Relaxed structures from a DFT study of the reaction H* + H* → H2(g) (recombinative desorption) at neighbouring atoms of two dimers in one row (Si-H and Si-H) on otherwise clean Si(001)-2×1, with one Sb atom as the first atom's partner in its dimer

They can include metastable forms and reference structures, such as a clean host or a free molecule. Learned potentials proposed many of the starting structures, and made any amorphous part.

A slab (H34SbSi111, net moment 1 μB), relaxed in r2SCAN+rVV10 with the first 64 atoms held:
146
Lattice="15.3748 0 0 0 15.3748 0 0 0 22.5" pbc="T T F"
H 1.922 0.789 6
H 5.766 0.789 6
H 9.609 0.789 6
H 13.453 0.789 6
H 1.922 3.055 6
H 5.766 3.055 6
H 9.609 3.055 6
H 13.453 3.055 6
H 1.922 4.633 6
H 5.766 4.633 6
H 9.609 4.633 6
H 13.453 4.633 6
H 1.922 6.899 6
H 5.766 6.899 6
H 9.609 6.899 6
H 13.453 6.899 6
H 1.922 8.476 6
H 5.766 8.476 6
H 9.609 8.476 6
H 13.453 8.476 6
H 1.922 10.742 6
H 5.766 10.742 6
H 9.609 10.742 6
H 13.453 10.742 6
H 1.922 12.32 6
H 5.766 12.32 6
H 9.609 12.32 6
H 13.453 12.32 6
H 1.922 14.586 6
H 5.766 14.586 6
H 9.609 14.586 6
H 13.453 14.586 6
Si 1.922 1.922 6.968
Si 5.766 1.922 6.968
Si 9.609 1.922 6.968
Si 13.453 1.922 6.968
Si 1.922 5.766 6.968
Si 5.766 5.766 6.968
Si 9.609 5.766 6.968
Si 13.453 5.766 6.968
Si 1.922 9.609 6.968
Si 5.766 9.609 6.968
Si 9.609 9.609 6.968
Si 13.453 9.609 6.968
Si 1.922 13.453 6.968
Si 5.766 13.453 6.968
Si 9.609 13.453 6.968
Si 13.453 13.453 6.968
Si 0 1.922 8.327
Si 3.844 1.922 8.327
Si 7.687 1.922 8.327
Si 11.531 1.922 8.327
Si 0 5.766 8.327
Si 3.844 5.766 8.327
Si 7.687 5.766 8.327
Si 11.531 5.766 8.327
Si 0 9.609 8.327
Si 3.844 9.609 8.327
Si 7.687 9.609 8.327
Si 11.531 9.609 8.327
Si 0 13.453 8.327
Si 3.844 13.453 8.327
Si 7.687 13.453 8.327
Si 11.531 13.453 8.327
Si 3.904 0.002 9.677
Si 7.673 0.001 9.685
Si 11.587 -0.001 9.688
Si 15.355 0 9.685
Si 3.865 3.843 9.687
Si 7.631 3.844 9.688
Si 11.543 3.843 9.688
Si 15.315 3.842 9.678
Si 3.903 7.686 9.679
Si 7.659 7.688 9.678
Si 11.583 7.689 9.685
Si 15.355 7.687 9.684
Si 3.865 11.531 9.684
Si 7.64 11.53 9.688
Si 11.554 11.53 9.683
Si 15.316 11.532 9.679
Si 1.952 0 10.938
Si 1.893 3.843 10.939
Si 1.95 7.686 10.939
Si 9.62 7.696 10.937
Si 1.895 11.531 10.939
Si 9.582 3.852 10.96
Si 9.599 11.518 10.955
Si 9.633 15.37 10.958
Si 5.789 0.01 11.13
Si 5.743 3.846 11.146
Si 13.428 3.834 11.132
Si 5.785 7.681 11.136
Si 13.475 7.687 11.137
Si 5.746 11.53 11.136
Si 13.433 11.537 11.136
Si 13.479 15.372 11.143
Si 1.923 1.922 12.265
Si 9.609 1.922 12.287
Si 1.923 5.764 12.267
Si 9.575 5.788 12.261
Si 1.923 9.609 12.265
Si 9.606 9.599 12.276
Si 9.642 13.439 12.273
Si 1.924 13.453 12.265
Si 13.469 5.756 12.531
Si 5.763 9.606 12.537
Si 13.465 9.612 12.538
Si 5.752 13.464 12.527
Si 5.768 1.922 12.553
Si 13.455 1.92 12.551
Si 5.776 5.765 12.558
Si 13.452 13.454 12.554
Si 11.419 5.778 13.734
Si 3.737 1.817 13.801
Si 11.434 1.795 13.82
Si 0.109 2.027 13.802
Si 7.788 2.038 13.826
Si 0.109 5.653 13.804
Si 7.815 5.711 13.801
Si 3.741 5.874 13.799
Si 3.74 9.501 13.796
Si 7.798 9.61 13.771
Si 11.425 9.616 13.752
Si 0.11 9.718 13.801
Si 0.109 13.345 13.8
Si 7.787 13.427 13.755
Si 11.425 13.527 13.802
Si 3.738 13.566 13.801
Si 8.723 0.035 14.544
Si 2.853 3.847 14.536
Si 10.504 3.793 14.529
Si 0.989 7.686 14.534
Si 2.86 11.532 14.531
Si 0.996 15.372 14.534
Si 10.825 11.555 14.904
Si 8.314 7.674 15.002
Si 8.438 11.529 14.991
Si 8.294 3.871 15.243
Si 3.219 0.004 15.263
Si 0.63 3.84 15.264
Si 3.214 7.688 15.256
Si 0.637 11.532 15.259
Si 10.937 15.352 15.251
Sb 10.942 7.681 15.446
H 7.691 7.691 16.358
H 7.897 11.55 16.379

A slab (H34SbSi111, net moment 1 μB), relaxed in r2SCAN+rVV10 with the first 64 atoms held:
146
Lattice="15.3748 0 0 0 15.3748 0 0 0 22.5" pbc="T T F"
H 1.922 0.789 6
H 5.766 0.789 6
H 9.609 0.789 6
H 13.453 0.789 6
H 1.922 3.055 6
H 5.766 3.055 6
H 9.609 3.055 6
H 13.453 3.055 6
H 1.922 4.633 6
H 5.766 4.633 6
H 9.609 4.633 6
H 13.453 4.633 6
H 1.922 6.899 6
H 5.766 6.899 6
H 9.609 6.899 6
H 13.453 6.899 6
H 1.922 8.476 6
H 5.766 8.476 6
H 9.609 8.476 6
H 13.453 8.476 6
H 1.922 10.742 6
H 5.766 10.742 6
H 9.609 10.742 6
H 13.453 10.742 6
H 1.922 12.32 6
H 5.766 12.32 6
H 9.609 12.32 6
H 13.453 12.32 6
H 1.922 14.586 6
H 5.766 14.586 6
H 9.609 14.586 6
H 13.453 14.586 6
Si 1.922 1.922 6.968
Si 5.766 1.922 6.968
Si 9.609 1.922 6.968
Si 13.453 1.922 6.968
Si 1.922 5.766 6.968
Si 5.766 5.766 6.968
Si 9.609 5.766 6.968
Si 13.453 5.766 6.968
Si 1.922 9.609 6.968
Si 5.766 9.609 6.968
Si 9.609 9.609 6.968
Si 13.453 9.609 6.968
Si 1.922 13.453 6.968
Si 5.766 13.453 6.968
Si 9.609 13.453 6.968
Si 13.453 13.453 6.968
Si 0 1.922 8.327
Si 3.844 1.922 8.327
Si 7.687 1.922 8.327
Si 11.531 1.922 8.327
Si 0 5.766 8.327
Si 3.844 5.766 8.327
Si 7.687 5.766 8.327
Si 11.531 5.766 8.327
Si 0 9.609 8.327
Si 3.844 9.609 8.327
Si 7.687 9.609 8.327
Si 11.531 9.609 8.327
Si 0 13.453 8.327
Si 3.844 13.453 8.327
Si 7.687 13.453 8.327
Si 11.531 13.453 8.327
Si 3.865 0 9.686
Si 7.628 -0.001 9.685
Si 11.543 0.001 9.687
Si 15.317 0.002 9.676
Si 3.902 3.841 9.678
Si 7.672 3.843 9.685
Si 11.585 3.845 9.689
Si 15.353 3.844 9.687
Si 3.864 7.687 9.685
Si 7.635 7.689 9.683
Si 11.556 7.688 9.681
Si 15.316 7.686 9.679
Si 3.905 11.532 9.679
Si 7.668 11.532 9.685
Si 11.581 11.529 9.687
Si 15.357 11.531 9.684
Si 1.894 0.001 10.938
Si 1.95 3.843 10.939
Si 1.894 7.686 10.939
Si 9.594 7.7 10.941
Si 1.952 11.532 10.939
Si 9.631 3.855 10.959
Si 9.628 11.524 10.957
Si 9.579 15.371 10.954
Si 13.432 0.008 11.127
Si 5.789 3.833 11.131
Si 13.475 3.846 11.146
Si 5.745 7.688 11.136
Si 13.434 7.68 11.137
Si 5.787 11.537 11.136
Si 13.475 11.529 11.135
Si 5.741 15.371 11.145
Si 1.923 1.921 12.266
Si 9.603 1.925 12.279
Si 1.921 5.764 12.267
Si 9.637 5.789 12.265
Si 1.924 9.609 12.265
Si 9.607 9.605 12.279
Si 9.575 13.446 12.276
Si 1.927 13.454 12.266
Si 13.455 1.918 12.55
Si 5.755 5.755 12.529
Si 5.763 9.611 12.538
Si 13.465 9.605 12.538
Si 13.476 13.463 12.525
Si 5.767 1.92 12.553
Si 13.445 5.765 12.56
Si 5.775 13.453 12.557
Si 0.108 1.813 13.802
Si 7.787 1.8 13.823
Si 3.737 2.027 13.802
Si 11.428 2.016 13.806
Si 3.739 5.654 13.801
Si 11.403 5.688 13.79
Si 7.796 5.791 13.754
Si 0.105 5.87 13.801
Si 0.11 9.497 13.801
Si 7.798 9.61 13.775
Si 11.427 9.62 13.755
Si 3.74 9.718 13.797
Si 3.742 13.346 13.799
Si 11.448 13.435 13.758
Si 7.804 13.509 13.809
Si 0.113 13.563 13.8
Si 10.493 0.023 14.545
Si 0.992 3.843 14.536
Si 8.725 3.801 14.541
Si 2.86 7.687 14.533
Si 0.99 11.529 14.533
Si 2.855 15.372 14.538
Si 10.767 11.537 14.922
Si 8.373 7.691 15.018
Si 8.373 11.547 14.987
Si 10.942 3.847 15.221
Si 0.63 0 15.264
Si 3.217 3.841 15.262
Si 0.636 7.683 15.259
Si 3.213 11.531 15.256
Si 8.277 15.346 15.257
Sb 10.993 7.676 15.436
H 7.712 7.664 16.355
H 7.874 11.523 16.392
